Relaxed structures: Pnma MoO3(100) on R-3m GaGeTe(0001)

2 cells of MoO3(100) on 2 of GaGeTe(0001), with [001] along [1-210]; the film is strained by +3.9% and −4.8% in the plane and +1.4% along its normal. The learned potential PET-MAD placed the film on the substrate, for up to three pairs of terminations. DFT then relaxed up to 6 Å on each side of the interface, with the rest of the substrate held and the rest of the film rigid, and the same atoms of each slab alone.

The interface (8 Ga, 8 Ge, 12 Mo, 36 O and 8 Te atoms), relaxed in r2SCAN+rVV10:
72
Lattice="4.0539 0 0 0 7.0215 0 0 0 56" pbc="T T F"
Te 0.008 0.002 6.636
Te 2.035 3.513 6.636
Ga 2.033 1.173 7.892
Ga 0.006 4.684 7.892
Ge 2.028 1.17 10.315
Ge 0.001 4.681 10.315
Ge 0 2.341 11.128
Ge 2.027 5.851 11.128
Ga 0 2.341 13.552
Ga 2.027 5.851 13.552
Te 0 0 14.812
Te 2.027 3.511 14.812
Te 0 2.341 18.378
Te 2.027 5.851 18.378
Ga 0 0 19.638
Ga 2.027 3.511 19.638
Ge 0 0 22.062
Ge 2.027 3.511 22.062
Ge 4.053 4.672 22.849
Ge 2.028 1.167 22.858
Ga 2.032 1.181 25.293
Ga 4.052 4.66 25.279
Te 2.024 5.845 26.498
Te 0.007 2.332 26.562
O 2.149 0.663 29.228
O 2.155 4.007 29.227
Mo 1.925 0.589 30.889
Mo 1.927 4.08 30.887
O 0.201 0.581 31.059
O 0.203 4.088 31.06
O 2.332 2.335 31.521
O 2.333 5.845 31.458
O 2.267 0.573 33.292
O 2.267 4.092 33.292
O 0.341 2.332 33.696
O 0.343 5.843 33.693
Mo 2.679 2.333 33.902
Mo 2.681 5.843 33.904
O 2.478 2.337 35.564
O 2.478 5.847 35.564
O 0.455 0.558 36.083
O 0.455 4.069 36.083
Mo 0.661 0.571 37.743
Mo 0.661 4.082 37.743
O 2.367 0.613 37.981
O 2.367 4.123 37.981
O 0.246 2.333 38.341
O 0.246 5.844 38.341
O 0.277 0.575 40.211
O 0.277 4.085 40.211
O 2.223 2.308 40.584
O 2.223 5.818 40.584
Mo 3.929 2.333 40.809
Mo 3.929 5.843 40.809
O 0.072 2.339 42.474
O 0.072 5.849 42.474
O 2.107 0.57 42.982
O 2.107 4.08 42.982
Mo 1.922 0.57 44.648
Mo 1.922 4.081 44.648
O 0.211 0.571 44.874
O 0.211 4.081 44.874
O 2.334 2.326 45.254
O 2.334 5.836 45.254
O 2.267 0.569 47.111
O 2.267 4.08 47.111
O 0.337 2.324 47.537
O 0.337 5.835 47.537
Mo 2.668 2.324 47.727
Mo 2.668 5.835 47.727
O 2.454 2.327 49.38
O 2.454 5.837 49.38

The strained slab of Pnma MoO3(100) alone (12 Mo and 36 O atoms), relaxed in r2SCAN+rVV10:
48
Lattice="4.0539 0 0 0 7.0215 0 0 0 33.6" pbc="T T F"
O 2.147 0.577 6.749
O 2.146 4.088 6.748
Mo 1.931 0.577 8.402
Mo 1.931 4.088 8.402
O 0.208 0.577 8.589
O 0.209 4.087 8.588
O 2.34 2.333 9.013
O 2.34 5.843 9.013
O 2.275 0.576 10.827
O 2.275 4.087 10.826
O 0.351 2.331 11.223
O 0.351 5.842 11.223
Mo 2.689 2.332 11.43
Mo 2.689 5.843 11.43
O 2.488 2.336 13.092
O 2.488 5.847 13.092
O 0.465 0.558 13.611
O 0.465 4.068 13.611
Mo 0.671 0.571 15.271
Mo 0.671 4.082 15.271
O 2.377 0.612 15.508
O 2.377 4.123 15.508
O 0.256 2.332 15.869
O 0.256 5.843 15.869
O 0.286 0.574 17.739
O 0.286 4.085 17.739
O 2.233 2.307 18.112
O 2.233 5.818 18.112
Mo 3.939 2.332 18.337
Mo 3.939 5.843 18.337
O 0.082 2.338 20.001
O 0.082 5.849 20.001
O 2.116 0.569 20.51
O 2.116 4.08 20.51
Mo 1.932 0.569 22.175
Mo 1.932 4.08 22.175
O 0.221 0.57 22.402
O 0.221 4.081 22.402
O 2.344 2.325 22.782
O 2.344 5.836 22.782
O 2.277 0.569 24.639
O 2.277 4.079 24.639
O 0.347 2.324 25.065
O 0.347 5.834 25.065
Mo 2.678 2.323 25.255
Mo 2.678 5.834 25.255
O 2.464 2.326 26.908
O 2.464 5.837 26.908
